Relaxed structures from a DFT study of Cl substituting for Al at the coincidence interface of Al3Sc(111) with O-terminated α-quartz SiO2(0001)

They can include metastable forms and reference structures, such as a clean host or a free molecule. Learned potentials proposed many of the starting structures, and made any amorphous part.

A periodic cell (Al80ClSc27), relaxed in r2SCAN:
108
Lattice="12.2598 0 0 0 12.2598 0 0 0 12.2598" pbc="T T T"
Sc 0.003 0.029 0.03
Al 6.119 2.044 0.01
Sc 0 4.053 0.043
Al 6.132 6.134 0
Sc 0 8.177 0.012
Sc 8.173 8.177 0.003
Al 6.129 10.215 0
Al 6.118 0.008 2.045
Al 4.059 2.046 2.048
Al 8.152 2.043 2.045
Al 6.119 4.078 2.047
Al 10.14 4.142 2.046
Al 2.161 4.217 2.045
Al 8.174 6.138 2.047
Al 12.251 6.114 2.046
Al 4.115 6.155 2.046
Al 2.051 8.172 2.046
Al 6.136 8.177 2.047
Al 10.212 8.175 2.046
Al 4.103 10.197 2.045
Al 8.176 10.219 2.046
Al 12.254 10.247 2.046
Al 2.145 12.141 2.043
Al 10.155 12.237 2.045
Cl 0.37 2.154 2.112
Sc 0.002 0.04 4.056
Al 6.118 2.045 4.079
Al 10.14 2.043 4.14
Sc 4.093 4.097 4.1
Sc 8.153 4.093 4.094
Sc 12.256 4.053 4.053
Al 2.042 6.137 4.108
Al 6.134 6.136 4.093
Al 10.213 6.132 4.098
Sc 0 8.178 4.081
Sc 4.094 8.173 4.099
Sc 8.173 8.179 4.091
Al 2.045 10.209 4.106
Al 6.131 10.215 4.092
Al 10.216 10.227 4.096
Sc 4.089 12.252 4.099
Sc 8.151 12.257 4.094
Al 2.158 2.042 4.22
Al 6.132 -0.001 6.135
Al 8.173 2.045 6.138
Al 12.254 2.045 6.113
Al 2.042 4.106 6.139
Al 6.134 4.092 6.137
Al 10.213 4.096 6.131
Al 4.088 6.137 6.14
Al 8.177 6.134 6.135
Al 12.258 6.129 6.13
Al 2.041 8.176 6.136
Al 6.136 8.175 6.138
Al 10.221 8.176 6.132
Al 4.086 10.212 6.139
Al 8.177 10.217 6.135
Al 12.258 10.221 6.131
Al 2.045 12.241 6.142
Al 10.215 12.254 6.132
Al 4.115 2.044 6.157
Sc 0.001 0.009 8.177
Sc 8.172 0.001 8.178
Al 2.05 2.045 8.174
Al 6.136 2.046 8.178
Al 10.211 2.045 8.175
Sc 0 4.08 8.178
Sc 4.096 4.097 8.175
Sc 8.173 4.09 8.178
Al 2.04 6.134 8.178
Al 6.136 6.136 8.176
Al 10.222 6.13 8.177
Sc 4.087 8.173 8.175
Sc 8.183 8.175 8.176
Sc 12.257 8.174 8.176
Al 2.04 10.214 8.176
Al 6.134 10.213 8.175
Al 10.222 10.219 8.176
Sc 4.097 12.252 8.175
Al 4.108 2.044 10.197
Al 8.176 2.044 10.219
Al 12.257 2.044 10.246
Al 2.043 4.104 10.211
Al 6.132 4.092 10.216
Al 10.216 4.096 10.227
Al 4.088 6.137 10.213
Al 8.179 6.133 10.217
Al 12.258 6.128 10.222
Al 2.041 8.175 10.216
Al 6.133 8.174 10.214
Al 10.221 8.175 10.22
Al 4.088 10.212 10.212
Al 8.177 10.217 10.216
Al 12.257 10.218 10.219
Al 2.047 12.242 10.208
Al 6.131 12.258 10.216
Al 10.215 12.253 10.225
Al 2.15 2.04 12.136
Al 10.151 2.042 12.234
Al 2.043 6.138 12.243
Al 2.047 10.207 12.244
Sc 4.09 4.097 12.253
Sc 8.153 4.092 12.258
Al 10.215 6.132 12.254
Sc 4.095 8.172 12.253
Al 10.215 10.224 12.255
Sc 4.09 12.251 12.252
Sc 8.149 12.257 12.257

A periodic cell (Al59ClO48Sc20Si20), relaxed in r2SCAN with the first 24 atoms held:
148
Lattice="8.6688 5.0049 0 -8.6688 5.0049 0 -0.9895 0.6145 26.0755" pbc="T T T"
Si -1.861 3.516 21.544
Si -6.321 6.066 21.567
Si 2.376 6.011 21.687
Si -1.43 8.113 21.749
O 2.099 2.583 21.96
O -2.145 4.993 22.058
O 1.904 7.372 22.425
O -1.345 9.436 22.685
O -1.459 2.54 22.798
O 2.559 5.065 23.048
O -6.461 5.19 22.994
O -0.917 7.055 22.97
Al 2.22 3.282 23.623
Al -2.137 5.674 23.707
Al 2.312 8.431 23.849
Sc 6.624 5.895 24.072
Al -0.446 3.307 24.202
Sc 0.767 5.935 24.161
Al -0.732 8.459 24.285
Al -3.807 3.241 24.42
Al 3.835 5.717 24.376
Sc -4.898 5.806 24.434
Al -7.719 5.936 24.428
Al -3.647 8.241 24.405
Sc -1.081 3.587 0.391
Al 3.317 6.017 0.424
Sc 1.814 8.475 0.438
Al 0.34 1.054 0.505
Al 1.835 3.581 0.494
Al 0.361 6.031 0.493
Al -1.114 8.562 0.475
Al -3.968 3.532 0.629
Sc 4.672 3.492 0.643
Al -5.415 6 0.583
Al 6.178 6.014 0.569
Al -2.536 6.061 0.615
Al 0.353 4.352 2.849
Al -1.074 1.861 2.854
Sc 1.81 1.855 2.874
Al -5.434 4.336 2.89
Al -2.516 4.331 2.885
Al 3.229 4.361 2.889
Al 6.145 4.355 2.918
Al -3.97 6.837 2.929
Al 1.806 6.847 2.863
Sc 4.687 6.833 2.896
Sc -1.075 6.87 2.871
Al 0.367 9.365 2.857
Al -2.528 2.667 5.233
Al 0.359 2.675 5.224
Al -6.864 5.163 5.228
Sc -3.973 5.157 5.247
Al -1.084 5.175 5.227
Sc 1.801 5.177 5.24
Sc 7.593 5.178 5.223
Al 0.372 7.678 5.223
Al 3.247 2.669 5.252
Al 4.694 5.168 5.256
Al -2.526 7.668 5.254
Al 3.256 7.661 5.258
Al 0.337 0.973 7.591
Al -3.979 3.489 7.619
Sc -1.089 3.505 7.561
Al 1.8 3.527 7.625
Sc 4.682 3.481 7.62
Al -5.424 5.973 7.57
Al -2.564 5.965 7.601
Al 0.356 5.983 7.582
Al 3.257 5.983 7.626
Al 6.119 5.995 7.583
Al -1.086 8.497 7.569
Sc 1.803 8.461 7.614
Al -1.1 1.798 9.87
Sc 1.818 1.833 9.882
Al -5.432 4.27 9.936
Al 6.212 4.34 9.949
Sc -1.072 6.795 9.882
Al 0.347 4.296 10.045
Al -3.973 6.741 9.952
Sc 4.682 6.824 9.991
Al 0.332 9.326 9.983
Al -2.467 4.249 10.083
Al 3.221 4.302 10.095
Al 1.794 6.705 10.215
Al -6.942 5.288 12.087
Al -2.428 7.392 12.091
Sc -4.121 4.801 12.435
Al 2.229 2.909 12.463
Al 0.052 6.649 12.528
Al 2.543 7.862 12.485
Sc -0.754 1.811 12.713
Cl 5.754 4.439 12.672
O 0.672 3.195 13.402
O -8.348 5.206 13.367
O -3.304 6.473 13.368
O -4.621 2.983 13.473
O 1.144 7.779 13.728
O -2.318 1.86 13.803
O 3.298 3.054 13.846
O -0.421 5.516 13.761
Si 0.292 4.329 14.538
Si -4.273 7.135 14.518
Si 4.953 7.109 14.533
Si 0.501 9.081 14.532
O 4.041 5.865 15.052
O -0.889 8.566 15.142
O -4.933 5.788 15.162
O 1.583 4.891 15.313
O -0.674 3.527 15.553
O -3.38 7.869 15.637
O -7.299 4.785 15.698
O -3.334 2.989 15.833
Si 2.836 5.518 16.092
Si -5.991 5.5 16.35
Si -2.013 8.398 16.293
Si -1.936 3.379 16.543
O 2.384 6.918 16.8
O 6.376 4.833 16.965
O -6.254 6.895 17.136
O 3.276 4.434 17.22
O -2.236 4.826 17.159
O -5.398 4.418 17.375
O -1.493 7.355 17.413
O -1.532 2.255 17.643
Si 2.828 7.979 17.94
Si 2.823 3.146 18.097
Si 6.98 5.737 18.162
Si -1.652 5.931 18.161
O -0.275 10.088 18.582
O -0.21 5.448 18.687
O 4.11 7.373 18.688
O 1.526 3.511 18.98
O 1.609 8.23 18.971
O -4.619 7.779 19.092
O 5.981 5.711 19.445
O -2.709 6.009 19.366
Si 0.564 9.24 19.673
Si 0.46 4.432 19.755
Si 4.845 6.742 19.962
Si -3.784 6.889 20.168
O -0.651 3.498 20.45
O -0.413 8.258 20.516
O -7.358 5.347 20.569
O -3.18 2.899 20.847
O 1.165 5.382 20.86
O 3.744 5.969 20.861
O -4.813 5.923 20.969
O -2.921 7.818 21.197

A periodic cell (Al59ClO48Sc20Si20), relaxed in r2SCAN with the first 24 atoms held:
148
Lattice="8.6688 5.0049 0 -8.6688 5.0049 0 -0.9895 0.6145 26.0755" pbc="T T T"
Si -1.861 3.516 21.544
Si -6.321 6.066 21.567
Si 2.376 6.011 21.687
Si -1.43 8.113 21.749
O 2.099 2.583 21.96
O -2.145 4.993 22.058
O 1.904 7.372 22.425
O -1.345 9.436 22.685
O -1.459 2.54 22.798
O 2.559 5.065 23.048
O -6.461 5.19 22.994
O -0.917 7.055 22.97
Al 2.22 3.282 23.623
Al -2.137 5.674 23.707
Al 2.312 8.431 23.849
Sc 6.624 5.895 24.072
Al -0.446 3.307 24.202
Sc 0.767 5.935 24.161
Al -0.732 8.459 24.285
Al -3.807 3.241 24.42
Al 3.835 5.717 24.376
Sc -4.898 5.806 24.434
Al -7.719 5.936 24.428
Al -3.647 8.241 24.405
Sc -1.074 3.567 0.402
Al 3.319 5.997 0.432
Sc 1.82 8.459 0.44
Al 0.347 1.038 0.513
Al 1.839 3.561 0.497
Al 0.364 6.013 0.498
Al -1.11 8.542 0.481
Al -3.962 3.518 0.636
Sc 4.675 3.472 0.648
Al -5.412 5.981 0.591
Al -2.531 6.043 0.618
Al 6.181 5.997 0.571
Al -1.067 1.829 2.868
Sc 1.814 1.824 2.888
Al -5.426 4.305 2.901
Al -2.506 4.3 2.901
Al 0.362 4.322 2.864
Al 3.234 4.327 2.899
Al 6.154 4.324 2.925
Al -3.964 6.803 2.94
Sc -1.067 6.836 2.882
Al 1.815 6.814 2.87
Sc 4.697 6.8 2.903
Al 0.374 9.332 2.869
Al -2.506 2.629 5.244
Al -6.858 5.129 5.248
Al -1.069 5.126 5.242
Sc 7.6 5.137 5.241
Al 0.378 7.634 5.235
Al 0.375 2.626 5.263
Al 3.251 2.623 5.267
Sc -3.965 5.116 5.275
Sc 1.814 5.125 5.261
Al 4.705 5.129 5.271
Al -2.515 7.626 5.263
Al 3.263 7.617 5.258
Al 0.357 0.923 7.638
Al -3.957 3.421 7.625
Sc -1.083 3.441 7.608
Sc 4.678 3.443 7.635
Al -5.437 5.944 7.603
Al -2.539 5.924 7.618
Al 0.366 5.926 7.612
Al 3.264 5.934 7.628
Al 6.154 5.938 7.606
Al -1.061 8.446 7.577
Sc 1.822 8.412 7.6
Al 1.799 3.443 7.678
Al -5.432 4.209 9.917
Al 6.248 4.315 9.883
Al -3.913 6.712 9.931
Sc -1.084 6.744 9.912
Al -1.026 1.714 10.026
Sc 1.877 1.721 10.044
Sc 4.709 6.777 9.952
Al 0.354 9.24 9.968
Al -2.39 4.167 10.134
Al 0.4 4.243 10.064
Al 1.768 6.661 10.144
Al 3.267 4.291 10.238
Al -2.519 7.664 12.116
Al 5.214 5.045 12.237
Al 2.413 8.143 12.221
Sc -4.089 5.002 12.289
Al -0.023 6.957 12.516
Al 2.419 3.395 12.63
Cl -6.43 6.097 12.577
Sc -1.025 2.19 12.903
O 0.748 3.501 13.313
O 5.588 6.413 13.425
O -3.358 6.607 13.365
O 0.994 8.337 13.389
O -4.903 3.274 13.454
O -0.491 0.531 13.618
O -0.249 5.87 13.861
O 3.388 3.337 14.096
Si 4.484 7.139 14.387
Si 0.272 9.406 14.438
Si 0.196 4.495 14.482
Si -4.24 7.236 14.591
O -1.067 3.507 14.955
O 3.439 6.038 14.957
O -4.927 5.895 15.193
O -0.749 8.468 15.262
O -7.405 5.113 15.501
O -3.444 2.838 15.644
O 1.21 4.73 15.707
O -3.279 7.829 15.716
Si 2.546 5.494 16.212
Si -2.048 3.337 16.28
Si -6.071 5.577 16.276
Si -1.919 8.355 16.355
O -2.164 4.792 16.948
O 6.412 4.811 16.949
O 2.143 6.832 17.027
O -5.563 4.339 17.161
O 3.274 4.43 17.199
O -6.274 6.891 17.2
O -1.483 2.26 17.351
O -1.466 7.313 17.502
Si 2.729 8.008 17.963
Si 2.845 3.15 18.117
Si -1.678 5.831 18.102
Si 6.997 5.808 18.067
O -0.271 10.186 18.565
O -0.263 5.347 18.682
O 4.088 7.505 18.657
O 1.574 3.527 19.028
O -4.57 7.784 19.075
O 1.619 8.355 19.063
O -2.811 5.853 19.249
O 5.98 5.867 19.327
Si 0.518 9.336 19.695
Si 0.461 4.407 19.779
Si 4.813 6.823 19.918
Si -3.773 6.818 20.117
O -0.644 3.457 20.46
O -0.446 8.32 20.5
O -7.442 5.437 20.611
O 3.715 6.005 20.794
O -3.201 2.927 20.857
O 1.142 5.393 20.87
O -4.84 5.891 20.918
O -2.878 7.72 21.14

A periodic cell (Al59ClO48Sc20Si20), relaxed in r2SCAN with the first 24 atoms held:
148
Lattice="8.6688 5.0049 0 -8.6688 5.0049 0 -0.9895 0.6145 26.0755" pbc="T T T"
Si -1.861 3.516 21.544
Si -6.321 6.066 21.567
Si 2.376 6.011 21.687
Si -1.43 8.113 21.749
O 2.099 2.583 21.96
O -2.145 4.993 22.058
O 1.904 7.372 22.425
O -1.345 9.436 22.685
O -1.459 2.54 22.798
O 2.559 5.065 23.048
O -6.461 5.19 22.994
O -0.917 7.055 22.97
Al 2.22 3.282 23.623
Al -2.137 5.674 23.707
Al 2.312 8.431 23.849
Sc 6.624 5.895 24.072
Al -0.446 3.307 24.202
Sc 0.767 5.935 24.161
Al -0.732 8.459 24.285
Al -3.807 3.241 24.42
Al 3.835 5.717 24.376
Sc -4.898 5.806 24.434
Al -7.719 5.936 24.428
Al -3.647 8.241 24.405
Sc -1.062 3.612 0.394
Al 3.335 6.045 0.428
Sc 1.831 8.502 0.443
Al 0.357 1.081 0.511
Al 1.854 3.61 0.499
Al 0.379 6.058 0.501
Al -1.098 8.586 0.479
Al -3.947 3.562 0.645
Al -5.402 6.033 0.581
Al 6.195 6.038 0.577
Al -2.521 6.087 0.619
Sc 4.693 3.521 0.657
Al -1.043 1.907 2.869
Sc 1.839 1.903 2.882
Al -5.403 4.383 2.903
Al -2.482 4.379 2.907
Al 0.383 4.4 2.867
Al 3.26 4.409 2.904
Al 6.174 4.404 2.938
Al -3.941 6.883 2.941
Sc -1.049 6.918 2.883
Al 1.837 6.896 2.873
Sc 4.722 6.88 2.919
Al 0.394 9.413 2.869
Al 0.403 2.748 5.249
Al -6.829 5.235 5.234
Al 0.407 7.742 5.23
Al -2.477 2.748 5.27
Al 3.288 2.745 5.261
Sc -3.939 5.226 5.269
Al -1.042 5.24 5.255
Al 4.74 5.246 5.296
Sc 1.851 5.255 5.266
Sc 7.625 5.251 5.259
Al -2.488 7.734 5.278
Al 3.31 7.728 5.281
Al 0.4 1.05 7.594
Sc -1.023 3.589 7.641
Al 1.859 3.607 7.617
Al -2.528 6.046 7.627
Al -5.387 6.068 7.585
Al 0.389 6.065 7.61
Sc 1.847 8.54 7.588
Al -1.036 8.568 7.577
Al -3.929 3.587 7.682
Sc 4.731 3.583 7.668
Al 3.318 6.082 7.701
Al 6.18 6.115 7.672
Al -0.913 1.775 9.941
Sc 1.875 1.952 9.881
Al 6.329 4.458 9.923
Sc -1.06 6.865 9.906
Al 0.401 9.355 9.901
Al -5.49 4.413 9.955
Al 0.507 4.448 10.007
Al -3.946 6.819 9.971
Sc 4.808 7.026 10.115
Al 3.304 4.446 10.22
Al 1.832 6.838 10.153
Cl -2.439 3.766 11.87
Al -7.202 5.42 12.073
Al -2.584 7.591 12.117
Al 5.144 4.963 12.232
Al 2.227 3.006 12.477
Al 2.345 7.998 12.452
Sc -4.442 4.994 12.614
Al -0.113 6.698 12.564
Sc -1.024 1.972 12.896
O 0.637 3.299 13.318
O -8.619 5.308 13.377
O -3.386 6.586 13.429
O -4.89 3.034 13.576
O 5.693 6.176 13.551
O 0.944 7.857 13.703
O -0.5 5.593 13.859
O 3.197 3.16 13.964
Si 0.12 4.295 14.502
Si 4.552 6.921 14.47
Si 0.297 9.146 14.498
Si -4.376 7.191 14.57
O -5.085 5.773 15.04
O 3.511 5.802 14.994
O -1.024 3.246 15.094
O -1.084 8.623 15.132
O -3.429 2.637 15.743
O 1.174 4.68 15.656
O -7.47 4.823 15.658
O -3.522 7.804 15.776
Si 2.514 5.394 16.207
Si -6.096 5.426 16.273
Si -2.105 8.302 16.343
Si -2.043 3.157 16.376
O -2.191 4.626 17.003
O 2.167 6.78 16.979
O 6.274 4.674 17.119
O -5.457 4.253 17.163
O 3.185 4.335 17.226
O -6.272 6.771 17.16
O -1.497 7.167 17.316
O -1.485 2.108 17.47
Si 2.791 7.913 17.95
Si 2.8 3.034 18.114
Si -1.679 5.744 18.066
Si 6.981 5.663 18.175
O -0.242 5.311 18.645
O 4.135 7.353 18.634
O -0.261 10.029 18.564
O 1.521 3.397 19.021
O -4.599 7.702 19.056
O 1.695 8.288 19.065
O -2.78 5.847 19.239
O 6.035 5.776 19.483
Si 0.578 9.252 19.708
Si 0.471 4.37 19.759
Si 4.848 6.772 19.958
Si -3.761 6.788 20.115
O -0.645 3.459 20.466
O -0.386 8.258 20.536
O -7.403 5.404 20.581
O -3.199 2.946 20.831
O 1.189 5.373 20.813
O 3.743 5.995 20.846
O -4.823 5.883 20.944
O -2.864 7.728 21.102

A periodic cell (Al59ClO48Sc20Si20), relaxed in r2SCAN with the first 24 atoms held:
148
Lattice="8.6688 5.0049 0 -8.6688 5.0049 0 -0.9895 0.6145 26.0755" pbc="T T T"
Si -1.861 3.516 21.544
Si -6.321 6.066 21.567
Si 2.376 6.011 21.687
Si -1.43 8.113 21.749
O 2.099 2.583 21.96
O -2.145 4.993 22.058
O 1.904 7.372 22.425
O -1.345 9.436 22.685
O -1.459 2.54 22.798
O 2.559 5.065 23.048
O -6.461 5.19 22.994
O -0.917 7.055 22.97
Al 2.22 3.282 23.623
Al -2.137 5.674 23.707
Al 2.312 8.431 23.849
Sc 6.624 5.895 24.072
Al -0.446 3.307 24.202
Sc 0.767 5.935 24.161
Al -0.732 8.459 24.285
Al -3.807 3.241 24.42
Al 3.835 5.717 24.376
Sc -4.898 5.806 24.434
Al -7.719 5.936 24.428
Al -3.647 8.241 24.405
Sc -1.086 3.535 0.406
Al 3.309 5.967 0.432
Sc 1.808 8.429 0.435
Al 0.333 1.006 0.512
Al 1.827 3.529 0.497
Al 0.353 5.981 0.493
Al -1.121 8.515 0.478
Sc 4.663 3.439 0.634
Al -3.975 3.485 0.629
Al -5.417 5.943 0.595
Al -2.539 6.012 0.615
Al 6.17 5.968 0.569
Al -1.084 1.772 2.866
Sc 1.795 1.766 2.885
Al -5.443 4.249 2.895
Al -2.523 4.244 2.895
Al 0.342 4.262 2.861
Al 3.218 4.272 2.886
Al 6.139 4.27 2.914
Al -3.977 6.749 2.924
Sc 4.681 6.746 2.9
Sc -1.082 6.778 2.877
Al 1.796 6.757 2.861
Al 0.353 9.277 2.863
Al 3.224 2.542 5.236
Al -6.879 5.049 5.243
Al -1.092 5.041 5.247
Sc 1.794 5.045 5.241
Al 4.681 5.056 5.246
Sc 7.574 5.061 5.247
Al -2.529 7.54 5.239
Al 0.359 7.555 5.226
Al -2.531 2.555 5.25
Al 0.34 2.553 5.258
Sc -3.982 5.042 5.256
Al 3.244 7.542 5.255
Sc 4.657 3.314 7.54
Al 0.319 0.811 7.64
Al -3.985 3.328 7.62
Sc -1.121 3.321 7.649
Al 1.772 3.339 7.641
Al -5.447 5.826 7.597
Al -2.567 5.817 7.621
Al 0.323 5.828 7.585
Al 3.232 5.821 7.628
Al 6.103 5.828 7.609
Al -1.098 8.336 7.56
Sc 1.797 8.322 7.588
Al 6.111 4.118 9.807
Al -5.41 4.163 9.893
Al -3.962 6.641 9.941
Sc -1.095 6.63 9.936
Al 0.305 9.081 9.934
Sc 1.813 1.616 9.999
Al 3.285 4.117 10.009
Al 0.372 4.153 10.026
Al 1.732 6.558 9.98
Sc 4.684 6.679 9.98
Al -1.114 1.518 10.09
Al -2.468 4.095 10.258
Al -7.682 5.294 12.201
Al -2.407 7.552 12.179
Al 5.801 5.092 12.266
Cl 2.403 6.403 12.331
Al 2.14 3.022 12.394
Sc -4.291 4.851 12.456
Al 0.207 7.15 12.647
Sc -1.074 2.561 12.78
O 0.674 3.707 13.218
O -3.402 6.544 13.341
O 0.872 8.753 13.377
O 5.814 6.439 13.482
O -0.136 0.91 13.628
O 3.269 3.237 13.725
O -4.551 3.41 13.717
O -0.166 6.093 14.017
Si -4.371 7.269 14.447
Si 0.274 4.647 14.497
Si 4.694 7.136 14.477
Si 0.182 9.635 14.59
O -0.959 3.643 15.033
O 3.692 5.969 15.013
O -5.147 5.985 15.083
O -1.023 8.775 15.176
O -3.494 7.983 15.594
O 1.386 4.753 15.65
O -3.232 2.653 15.821
O -7.536 5.135 15.784
Si 2.683 5.548 16.204
Si -6.099 5.643 16.338
Si -2.135 8.458 16.304
Si -1.888 3.315 16.363
O 2.234 6.929 16.929
O -2.153 4.733 17.057
O 6.268 4.847 17.061
O -5.479 4.424 17.181
O 3.312 4.519 17.291
O -6.219 6.964 17.251
O -1.598 7.312 17.308
O -1.263 2.232 17.409
Si 2.795 8.06 17.935
Si 7.023 5.812 18.114
Si -1.714 5.897 18.084
Si 2.833 3.24 18.169
O -0.284 10.087 18.566
O -0.287 5.513 18.721
O 4.128 7.526 18.657
O 1.505 3.611 18.991
O 1.661 8.348 19.037
O -2.844 5.965 19.225
O -4.629 7.881 19.181
O 6.043 5.938 19.398
Si 0.544 9.293 19.698
Si 0.412 4.489 19.767
Si 4.82 6.849 19.938
Si -3.801 6.874 20.146
O -0.686 3.503 20.416
O -0.417 8.279 20.515
O -7.429 5.42 20.601
O 3.703 6.01 20.777
O -3.237 2.951 20.907
O 1.12 5.403 20.898
O -4.834 5.899 20.933
O -2.89 7.752 21.169

A periodic cell (Al59ClO48Sc20Si20), relaxed in r2SCAN with the first 24 atoms held:
148
Lattice="8.6688 5.0049 0 -8.6688 5.0049 0 -0.9895 0.6145 26.0755" pbc="T T T"
Si -1.861 3.516 21.544
Si -6.321 6.066 21.567
Si 2.376 6.011 21.687
Si -1.43 8.113 21.749
O 2.099 2.583 21.96
O -2.145 4.993 22.058
O 1.904 7.372 22.425
O -1.345 9.436 22.685
O -1.459 2.54 22.798
O 2.559 5.065 23.048
O -6.461 5.19 22.994
O -0.917 7.055 22.97
Al 2.22 3.282 23.623
Al -2.137 5.674 23.707
Al 2.312 8.431 23.849
Sc 6.624 5.895 24.072
Al -0.446 3.307 24.202
Sc 0.767 5.935 24.161
Al -0.732 8.459 24.285
Al -3.807 3.241 24.42
Al 3.835 5.717 24.376
Sc -4.898 5.806 24.434
Al -7.719 5.936 24.428
Al -3.647 8.241 24.405
Sc -1.121 3.568 0.383
Al 3.278 5.997 0.413
Sc 1.772 8.456 0.428
Al 0.299 1.034 0.493
Al 1.788 3.563 0.487
Al 0.31 6.014 0.474
Al -1.157 8.546 0.466
Al -4.013 3.509 0.61
Sc 4.622 3.464 0.614
Al -5.451 5.976 0.577
Al -2.578 6.042 0.61
Al 6.135 5.995 0.558
Al -1.151 1.821 2.833
Al 0.27 4.312 2.821
Al 1.722 6.808 2.829
Al 0.285 9.33 2.841
Sc 1.731 1.817 2.858
Al -5.511 4.299 2.861
Al -2.588 4.291 2.868
Al 3.156 4.32 2.855
Al 6.069 4.319 2.895
Al -4.045 6.805 2.903
Sc -1.151 6.832 2.856
Sc 4.607 6.797 2.868
Al -2.629 2.625 5.191
Al 0.241 2.628 5.201
Al 3.133 2.622 5.222
Al -6.979 5.119 5.203
Sc -4.087 5.117 5.205
Al -1.2 5.129 5.213
Sc 1.676 5.112 5.176
Al 4.58 5.119 5.209
Sc 7.481 5.129 5.215
Al -2.635 7.623 5.219
Al 0.251 7.622 5.195
Al 3.13 7.614 5.197
Al -4.113 3.461 7.507
Al 3.054 5.911 7.499
Al 6.009 5.912 7.541
Sc 1.67 8.419 7.536
Al 0.212 0.914 7.588
Sc -1.238 3.41 7.554
Sc 4.529 3.43 7.554
Al 1.636 3.46 7.601
Al -5.552 5.934 7.56
Al -2.683 5.926 7.579
Al 0.192 5.922 7.56
Al -1.227 8.416 7.556
Sc 4.469 6.766 9.71
Al 5.96 4.263 9.84
Sc 1.645 1.754 9.905
Al -5.553 4.221 9.897
Al -2.649 4.258 9.921
Al 1.581 6.65 9.947
Al 0.174 9.323 9.881
Al 0.175 4.272 10.039
Al 3.031 4.27 10.007
Al -4.14 6.718 9.956
Sc -1.281 6.787 9.982
Al -1.243 1.796 10.092
Al 5.531 5.954 11.904
Al -6.946 5.042 12.119
Al 3.059 7.449 12.056
Al 2.522 2.746 12.353
Sc -4.003 4.771 12.417
Cl -1.301 7.733 12.399
Sc -0.483 1.87 13.011
Al 0.667 6.909 13.053
O 3.883 3.041 13.398
O -4.546 2.995 13.507
O 1.143 3.078 13.505
O -8.224 5.16 13.491
O 0.019 5.403 13.61
O 6.111 6.3 13.591
O -3.272 5.879 13.79
Si 0.534 4.218 14.503
Si -4.187 7.006 14.469
Si 4.878 6.957 14.502
O 1.117 7.837 14.489
Si 0.401 9.207 14.846
O -0.704 3.286 15.117
O 3.882 5.814 15.07
O -5.439 6.177 15.128
O -1.139 8.939 15.216
O -3.174 2.765 15.735
O 1.517 4.71 15.662
O -3.473 7.814 15.682
O -7.63 5.101 16.032
Si 2.808 5.482 16.251
Si -2.159 8.433 16.347
Si -1.782 3.245 16.372
Si -6.166 5.656 16.446
O -1.952 4.713 16.985
O 2.383 6.867 16.96
O -5.403 4.407 17.142
O 6.16 4.765 17.188
O 3.373 4.439 17.346
O -1.502 7.31 17.32
O -1.347 2.154 17.483
O -6.267 6.885 17.478
Si 2.871 8.061 17.928
Si -1.665 5.888 18.062
Si 6.976 5.73 18.187
Si 2.847 3.215 18.263
O -0.315 10.028 18.603
O 4.207 7.559 18.674
O -0.275 5.547 18.789
O 1.702 8.351 19.002
O 1.53 3.666 19.054
O -2.87 5.926 19.145
O -4.612 7.887 19.271
O 6.046 5.896 19.504
Si 0.571 9.26 19.701
Si 0.407 4.503 19.812
Si 4.83 6.847 19.969
Si -3.778 6.817 20.144
O -0.698 3.492 20.412
O -0.369 8.252 20.549
O -7.411 5.407 20.591
O 3.674 6.01 20.752
O -3.255 2.945 20.957
O 1.082 5.398 20.973
O -4.822 5.87 20.954
O -2.856 7.693 21.156
